Relaxed point defects in Sc3HfN4 (Cmmm)

Each is one defect in a periodic cell, named by the atoms that it adds and removes. Nearby atoms may have rearranged, and its site needn't be the most stable one. Unless it was free, the lattice is the bulk crystal's, which may come from another functional.

O in place of one N atom (Hf9N35OSc27), relaxed in r2SCAN:
72
Lattice="0 8.9946 -3.1835 0 0 -9.5504 -9.552 4.4973 0" pbc="T T T"
Sc -1.603 6.748 -11.147
N -7.994 8.986 -11.133
N -4.749 8.995 -11.142
N -1.611 9.003 -11.149
Sc -7.949 11.245 -11.146
N -3.166 2.226 -9.55
O -0.001 2.265 -9.55
Hf -6.367 4.497 -9.551
Sc -3.184 4.498 -9.55
Hf 0 4.57 -9.551
N -6.386 6.723 -9.55
N 0 6.708 -9.55
N -3.187 6.77 -9.551
Sc -6.367 8.997 -9.55
Sc 0.001 8.99 -9.55
N -6.366 11.267 -9.551
Hf -3.185 8.989 -9.548
Sc -4.778 2.249 -7.959
N -7.941 4.506 -7.965
N -4.803 4.497 -7.96
N -1.557 4.488 -7.968
Sc -4.773 6.745 -7.959
Sc -1.598 6.751 -7.951
N -7.995 8.985 -7.968
N -4.748 8.995 -7.958
N -1.618 8.993 -7.959
Sc -7.952 11.249 -7.951
Sc -1.62 2.246 -7.93
Sc -7.931 6.744 -7.929
N -3.174 2.226 -6.374
N 0 2.271 -6.382
Hf -6.365 4.491 -6.364
Sc -3.186 4.502 -6.364
Hf 0 4.499 -6.366
N -6.378 6.723 -6.374
N 0 6.722 -6.367
N -3.185 6.769 -6.367
Sc -6.365 8.999 -6.364
Hf -3.187 8.989 -6.369
Sc 0 8.992 -6.367
N -6.367 11.266 -6.367
Sc -4.773 2.248 -4.776
Sc -1.59 2.248 -4.775
N -7.934 4.496 -4.775
N -4.803 4.498 -4.775
N -1.565 4.496 -4.775
Sc -7.962 6.744 -4.775
Sc -4.778 6.746 -4.775
Sc -1.596 6.742 -4.778
N -7.987 8.994 -4.775
N -4.751 8.995 -4.775
N -1.611 9.004 -4.769
Sc -7.958 11.24 -4.779
Sc -4.78 11.243 -4.775
N -3.174 2.227 -3.176
N 0 2.271 -3.169
Hf -6.366 4.492 -3.186
Sc -3.188 4.502 -3.187
Hf 0 4.501 -3.184
N -6.377 6.724 -3.176
N 0 6.733 -3.184
N -3.186 6.768 -3.183
Sc 0 8.939 -3.183
Sc -6.366 8.999 -3.186
Hf -3.185 8.993 -3.184
N -6.366 11.266 -3.183
Sc -1.621 2.249 -1.621
N -7.94 4.506 -1.585
N -4.803 4.498 -1.591
N -1.558 4.488 -1.582
Sc -7.932 6.747 -1.621
Sc -4.774 6.746 -1.592

One interstitial H atom (HHf6N24Sc18), relaxed in r2SCAN with the lattice free:
49
Lattice="-3.1893 -4.5062 -6.3791 -6.3786 0 -12.7582 6.3851 0 -6.3823" pbc="T T T"
N -7.957 -4.504 -20.733
N -4.909 -4.432 -20.732
N -1.453 -4.432 -20.745
Sc -1.574 -2.257 -20.737
Hf -6.38 -4.503 -19.146
N -3.184 -2.237 -19.142
Sc 0.005 -0.004 -19.14
Sc -4.779 -2.26 -17.552
Sc -1.582 -2.266 -17.557
N -1.614 -0.016 -17.537
N 0.01 -2.358 -16.057
N -6.364 -2.272 -15.958
N -3.179 -2.234 -15.953
Hf -6.367 -4.503 -15.948
Hf -3.189 -0.004 -15.946
Sc 0.007 -0.024 -15.923
N -4.79 -4.504 -14.361
N -1.559 -4.505 -14.358
N 1.576 -4.505 -14.36
Sc -4.767 -2.25 -14.358
Sc -1.558 -2.234 -14.362
Sc 1.574 -2.234 -14.356
H 0.008 -1.112 -14.359
Sc -3.182 -4.506 -12.765
N -6.365 -2.276 -12.771
N -3.177 -2.229 -12.768
Sc 0.01 -0.024 -12.796
N 0.007 -2.358 -12.661
Sc -4.782 -2.26 -11.173
Sc -1.586 -2.26 -11.163
Sc 1.598 -2.266 -11.161
N -4.756 -0.002 -11.161
N -1.613 -0.002 -11.175
N 1.63 -0.016 -11.181
Sc -3.187 -4.506 -9.571
N -0.003 -2.276 -9.565
N -3.191 -2.229 -9.568
N 3.2 -2.237 -9.576
Sc 0.011 -0.004 -9.579
Hf 3.2 -0.002 -9.581
Sc -1.601 -2.25 -7.978
Sc 1.591 -2.257 -7.981
N -0.004 -2.272 -6.378
N -3.19 -2.234 -6.383
Hf -3.179 -0.004 -6.39
Hf 3.196 -0.002 -6.379
Sc -1.589 -2.26 -4.785
N -1.612 -0.013 -4.793
N 1.622 -0.013 -4.784

One interstitial O atom (Hf8N32OSc24), relaxed in r2SCAN with the lattice free:
65
Lattice="-6.4103 0 -6.404 6.4103 0 -6.404 0 -9.0464 6.404" pbc="T T T"
N 0.03 -2.265 -9.626
Hf -3.203 -0.015 -9.593
Sc 0.007 -0.008 -9.614
N -1.319 -4.351 -8.008
Sc -1.567 -2.25 -8.008
Sc 1.628 -2.256 -8.008
N -4.781 0 -8.008
N -1.624 0 -8.008
N 1.64 -0.003 -8.008
N 4.775 -0.003 -8.008
N -0.003 -6.758 -6.415
Sc -3.203 -4.502 -6.396
Hf 0.022 -4.512 -6.414
N 0.03 -2.265 -6.39
N 3.208 -2.256 -6.402
N -3.203 -2.235 -6.412
Hf -3.203 -0.015 -6.424
Sc 0.007 -0.008 -6.402
Hf 3.208 -0.003 -6.384
Sc -1.607 -6.807 -4.79
Sc 1.612 -6.807 -4.822
N -1.577 -4.523 -4.818
N 1.582 -4.523 -4.794
Sc -4.811 -2.258 -4.808
Sc -1.594 -2.258 -4.808
Sc 1.599 -2.258 -4.804
Sc 4.816 -2.258 -4.804
N -4.791 -0.027 -4.831
N -1.614 -0.027 -4.831
N 1.619 -0.027 -4.781
N 4.796 -0.027 -4.781
N 3.208 -6.985 -3.451
N -3.203 -6.823 -3.173
N 0.009 -6.758 -3.197
Hf -6.388 -4.512 -3.198
Sc -3.203 -4.534 -3.199
Hf -0.017 -4.512 -3.198
Sc 3.208 -4.502 -3.216
N -3.203 -2.256 -3.21
N -0.025 -2.265 -3.222
N 3.208 -2.235 -3.2
Hf -3.203 -0.003 -3.228
Sc -0.002 -0.008 -3.21
Sc -4.8 -6.791 -1.604
Sc -1.605 -6.791 -1.604
Sc 1.609 -6.784 -1.604
Sc 4.807 -6.784 -1.604
O 3.208 -5.626 -1.604
N -4.795 -4.524 -1.604
N -1.61 -4.524 -1.604
N 1.324 -4.351 -1.604
Sc -1.622 -2.256 -1.604
Sc 1.572 -2.25 -1.604
N -3.203 -6.823 -0.035
N 0.009 -6.758 -0.011
Sc -3.203 -4.534 -0.009
Hf -0.017 -4.512 -0.01
N -0.025 -2.265 0.014
Sc -0.002 -0.008 0.002
N 3.208 -6.985 0.243
Sc -1.607 -6.807 1.582
Sc 1.612 -6.807 1.614
N -1.577 -4.523 1.61
N 1.582 -4.523 1.586
N -0.003 -6.758 3.207

One interstitial F atom (FHf8N32Sc24), relaxed in r2SCAN with the lattice free:
65
Lattice="-6.4081 0 -6.4037 6.4081 0 -6.4037 0 -9.0376 6.4037" pbc="T T T"
N 0.012 -2.281 -9.604
N 1.359 -4.66 -8.017
Sc -1.607 -2.253 -8.017
Sc 1.558 -2.229 -8.017
N 1.636 -0.01 -8.017
N -0.014 -6.771 -6.404
Sc 3.212 -4.575 -6.35
Hf -0.011 -4.534 -6.425
N 0.012 -2.281 -6.429
N -3.196 -2.22 -6.442
Hf 3.212 -0.003 -6.393
N 3.212 -2.091 -6.203
N -1.613 -9.018 -4.795
Sc -1.587 -6.788 -4.819
Sc 1.603 -6.788 -4.81
N -1.577 -4.525 -4.806
N 1.593 -4.525 -4.823
Sc -4.788 -2.239 -4.83
Sc -1.604 -2.239 -4.83
Sc 1.62 -2.239 -4.8
Sc 4.804 -2.239 -4.8
N -3.196 -2.091 -3.427
Sc -3.196 -4.575 -3.28
Hf -3.196 -9.024 -3.198
Sc 0.005 -9.027 -3.219
N -3.196 -6.791 -3.218
N 0.03 -6.771 -3.226
N 3.212 -6.795 -3.214
Hf 0.027 -4.534 -3.204
Sc 3.212 -4.512 -3.2
N 0.003 -2.281 -3.2
N 3.212 -2.22 -3.188
Hf -3.196 -0.003 -3.237
N -4.77 -9.032 -1.613
N -1.622 -9.032 -1.613
Sc -4.828 -6.785 -1.613
Sc -1.565 -6.785 -1.613
Sc 1.631 -6.788 -1.613
Sc 4.793 -6.788 -1.613
N -1.343 -4.66 -1.613
N 1.612 -4.525 -1.613
N 4.811 -4.525 -1.613
F -3.196 -3.418 -1.613
Sc 1.623 -2.253 -1.613
Sc -1.542 -2.229 -1.613
N -1.62 -0.01 -1.613
Sc -6.398 -9.027 -0.007
Hf -3.196 -9.024 -0.028
Sc 0.005 -9.027 -0.007
N -3.196 -6.791 -0.007
N 0.03 -6.771 0
N 3.212 -6.795 -0.011
Hf 0.027 -4.534 -0.022
Sc 3.212 -4.512 -0.026
N 0.003 -2.281 -0.025
N -4.78 -9.018 1.569
N -1.613 -9.018 1.569
N 1.628 -9.018 1.608
Sc -1.587 -6.788 1.594
Sc 1.603 -6.788 1.584
N -1.577 -4.525 1.58
N 1.593 -4.525 1.597
Sc 0.01 -9.027 3.184
N -0.014 -6.771 3.178
Hf -0.011 -4.534 3.199

One interstitial Zn atom (Hf8N32Sc24Zn), relaxed in r2SCAN with the lattice free:
65
Lattice="-6.4155 0 -6.4099 6.4155 0 -6.4099 0 -9.0555 6.4099" pbc="T T T"
N -0.013 -2.299 -9.615
Sc -0.039 -0.045 -9.637
N -1.572 -4.534 -8.015
N 1.565 -4.533 -8.015
Sc -1.602 -2.263 -8.015
Sc 1.604 -2.259 -8.015
N -4.763 -0.015 -8.015
N -1.647 -0.015 -8.015
N 1.605 -0.036 -8.015
N 0.045 -6.783 -6.4
Hf 0.015 -4.519 -6.413
N -0.013 -2.299 -6.416
N -3.205 -2.215 -6.378
N 3.21 -2.227 -6.432
Sc -6.371 -0.045 -6.394
Hf -3.205 -0.007 -6.411
Sc -0.039 -0.045 -6.394
Hf 3.21 -0.011 -6.412
Sc -3.205 -4.317 -6.113
Sc 1.587 -2.227 -4.852
Sc 4.834 -2.227 -4.852
Sc -1.604 -6.8 -4.805
Sc 1.609 -6.8 -4.816
N -4.848 -4.51 -4.773
N -1.563 -4.51 -4.773
N 1.568 -4.51 -4.848
Sc -4.829 -2.227 -4.769
Sc -1.581 -2.227 -4.769
Sc 3.21 -4.317 -3.508
N -3.205 -6.812 -3.217
N -0.04 -6.783 -3.221
N 3.21 -6.828 -3.207
Hf -6.401 -4.519 -3.208
Sc -3.205 -4.51 -3.151
Hf -0.01 -4.519 -3.208
N 0.018 -2.299 -3.205
N -3.205 -2.227 -3.189
N 3.21 -2.215 -3.244
Hf -3.205 -0.011 -3.209
Sc 0.045 -0.045 -3.227
Hf 3.21 -0.007 -3.21
Sc 1.304 -6.997 -1.606
Sc 5.116 -6.997 -1.606
Sc -4.751 -6.805 -1.606
Sc -1.659 -6.805 -1.606
Zn 3.21 -5.664 -1.606
N -1.559 -4.533 -1.606
N 1.577 -4.534 -1.606
Sc -1.599 -2.259 -1.606
Sc 1.607 -2.263 -1.606
N -1.6 -0.036 -1.606
Sc -3.205 -4.51 -0.06
N -3.205 -6.812 0.006
N -0.04 -6.783 0.009
N 3.21 -6.828 -0.004
Hf -0.01 -4.519 -0.004
N 0.018 -2.299 -0.006
N -4.779 -9.05 1.616
N -1.631 -9.05 1.616
N 1.636 -9.05 1.583
N 4.785 -9.05 1.583
Sc -1.604 -6.8 1.594
Sc 1.609 -6.8 1.605
N -1.563 -4.51 1.562
N 0.045 -6.783 3.189

One interstitial C atom (CHf8N32Sc24), relaxed in r2SCAN with the lattice free:
65
Lattice="-6.3633 0 -6.3633 6.3633 0 -6.3633 6.3633 -9.1603 0.0001" pbc="T T T"
Sc 0.003 -0.008 -12.714
N 1.584 -0.118 -11.161
Sc 4.782 -6.888 -11.13
Sc 1.584 -2.338 -11.136
Hf 3.184 -9.134 -9.532
N 3.184 -6.907 -9.532
N 6.389 -6.843 -9.532
Sc 3.184 -4.635 -9.532
N 3.184 -2.431 -9.532
N 0.005 -2.34 -9.532
Hf 3.184 -0.252 -9.532
Sc 0.026 -0.027 -9.532
Sc 7.975 -6.892 -7.96
Sc 1.586 -6.888 -7.935
Sc 4.782 -6.888 -7.935
N 1.562 -4.613 -7.936
N 4.806 -4.613 -7.936
N -1.535 -4.509 -7.918
N 7.904 -4.509 -7.918
Sc -1.567 -2.265 -7.924
Sc 1.584 -2.338 -7.929
Sc 4.784 -2.338 -7.929
N 1.584 -0.118 -7.904
N 4.784 -0.118 -7.904
N -4.747 -0.002 -7.939
N -1.611 -0.002 -7.939
N 0.003 -6.858 -6.351
N 6.366 -6.858 -6.351
N 9.548 -6.915 -6.372
Hf 0.003 -4.605 -6.351
Hf 6.366 -4.605 -6.351
N -3.179 -2.274 -6.357
N 0.003 -2.348 -6.351
N 6.366 -2.348 -6.351
Sc 0.003 -0.008 -6.351
Hf 3.184 -0.027 -6.374
N 3.184 -6.915 -6.329
Sc 3.184 -4.586 -6.335
N 3.184 -2.274 -6.344
Hf -3.179 -0.027 -6.328
Sc 7.95 -6.888 -4.767
N -1.557 -4.613 -4.766
N 7.926 -4.613 -4.766
N 1.54 -4.509 -4.784
N 4.828 -4.509 -4.784
Sc -1.579 -2.338 -4.773
Sc 1.572 -2.265 -4.778
Sc 4.797 -2.265 -4.778
N -1.579 -0.118 -4.798
N 1.616 -0.002 -4.763
N 4.752 -0.002 -4.763
Sc 1.612 -6.892 -4.742
Sc 4.756 -6.892 -4.742
C 3.184 -7.457 -3.169
N 6.343 -6.843 -3.169
N 3.184 -6.191 -3.169
Hf 0.017 -4.586 -3.169
Hf 6.351 -4.586 -3.169
Sc 3.184 -4.283 -3.169
N 0 -2.34 -3.169
N 3.184 -2.154 -3.169
Sc -0.021 -0.027 -3.169
Sc 4.756 -6.892 -1.596
Sc 1.572 -2.265 -1.561
Sc 3.184 -4.586 -0.003

One interstitial Cl atom (ClHf8N32Sc24), relaxed in r2SCAN with the lattice free:
65
Lattice="-6.3912 0.0007 -6.3857 6.3912 -0.0008 -6.3857 0.001 -9.2077 6.3857" pbc="T T T"
N -0.064 -2.323 -9.59
Sc -0.064 -0.056 -9.595
N 1.53 -4.521 -8.015
Sc 1.534 -2.279 -8.022
Sc -1.665 -2.238 -8.013
N 4.668 -0.085 -8.002
N -0.052 -7.583 -6.391
N -0.075 -6.282 -6.391
Sc 3.118 -4.569 -6.391
Sc -3.243 -4.35 -6.391
Hf -0.067 -4.349 -6.391
N 3.128 -2.308 -6.391
N -3.255 -2.227 -6.391
N -0.062 -2.208 -6.391
Hf 3.141 -0.236 -6.391
Hf -3.266 -0.02 -6.391
Sc 1.523 -6.906 -4.857
N 4.753 -4.615 -4.791
N -1.659 -4.503 -4.771
N 1.53 -4.521 -4.767
Sc 4.726 -2.353 -4.767
Sc -4.849 -2.312 -4.771
Sc 1.534 -2.279 -4.76
Sc -1.665 -2.238 -4.769
N -4.796 -0.068 -4.767
N 4.668 -0.085 -4.78
Sc -1.487 -6.916 -4.714
Hf 3.132 -9.201 -3.193
N -3.258 -6.939 -3.206
N -0.061 -6.871 -3.233
N 3.133 -6.939 -3.19
Sc -3.26 -4.594 -3.204
Sc 3.131 -4.595 -3.192
Hf -0.065 -4.532 -3.212
Hf 6.326 -4.532 -3.185
N -3.262 -2.265 -3.2
N -0.064 -2.323 -3.192
N 3.13 -2.266 -3.197
Sc -0.064 -0.056 -3.187
Sc 1.4 -6.904 -1.753
Sc 4.904 -6.917 -1.682
N -1.69 -9.184 -1.607
N 1.567 -9.198 -1.599
Sc -1.698 -6.899 -1.591
N -1.638 -4.614 -1.605
N 1.508 -4.604 -1.605
N 4.732 -4.504 -1.625
Sc -1.665 -2.352 -1.629
Sc 1.543 -2.312 -1.625
N 1.595 -0.069 -1.629
Sc -4.868 -6.905 -1.539
Sc -0.059 -9.169 -0.005
N -3.288 -6.932 -0.005
N -0.06 -6.874 -0.005
Cl 3.133 -6.861 -0.005
Hf -0.061 -4.631 -0.005
N -0.063 -2.428 -0.005
Sc -0.065 -0.277 -0.005
N -1.69 -9.184 1.596
N 1.567 -9.198 1.588
Sc -1.698 -6.899 1.58
N 1.508 -4.604 1.594
Sc 1.4 -6.904 1.743
Hf 3.132 -9.201 3.183
N -0.061 -6.871 3.223
